Relaxed surfaces of Th (Fm-3m)

Miller indices refer to the conventional cell with roughly a = 5.0 Å. A slab's termination, or an adsorbate's site, needn't be the most stable one. Unless it was free, the lattice is the bulk crystal's, which may come from another functional.

A (111) slab (Th4), relaxed in r2SCAN:
4
Lattice="3.5639 0 0 -1.782 3.0865 0 0 0 24.3499" pbc="T T F"
Th 0 0 7.878
Th 0 2.058 10.737
Th 1.782 1.029 13.613
Th 0 0 16.471

A (111) slab with S added as an adsorbate (STh12), relaxed in r2SCAN with the first 6 atoms held:
13
Lattice="0 6.1729 0 -5.3459 3.0865 0 0 0 24.3499" pbc="T T F"
Th 0 0 6.628
Th -1.782 3.086 6.628
Th -3.564 6.173 6.628
Th -3.564 2.058 9.487
Th 0 2.058 9.487
Th -1.782 5.144 9.487
Th -1.776 1.031 12.333
Th -3.57 4.117 12.333
Th 0 4.107 12.343
Th -1.835 3.11 15.218
Th 0 6.12 15.218
Th -3.511 6.197 15.218
S 0 2.062 17.032

A (111) slab with S added as an adsorbate (STh12), relaxed in r2SCAN with the first 6 atoms held:
13
Lattice="0 6.1729 0 -5.3459 3.0865 0 0 0 24.3499" pbc="T T F"
Th 0 0 6.628
Th -1.782 3.086 6.628
Th -3.564 6.173 6.628
Th -3.564 2.058 9.487
Th 0 2.058 9.487
Th -1.782 5.144 9.487
Th -3.564 4.113 12.324
Th -1.782 7.2 12.324
Th 0 4.113 12.393
Th -1.771 3.084 15.284
Th -3.574 6.17 15.284
Th 0 6.163 15.28
S 0 4.112 17.173
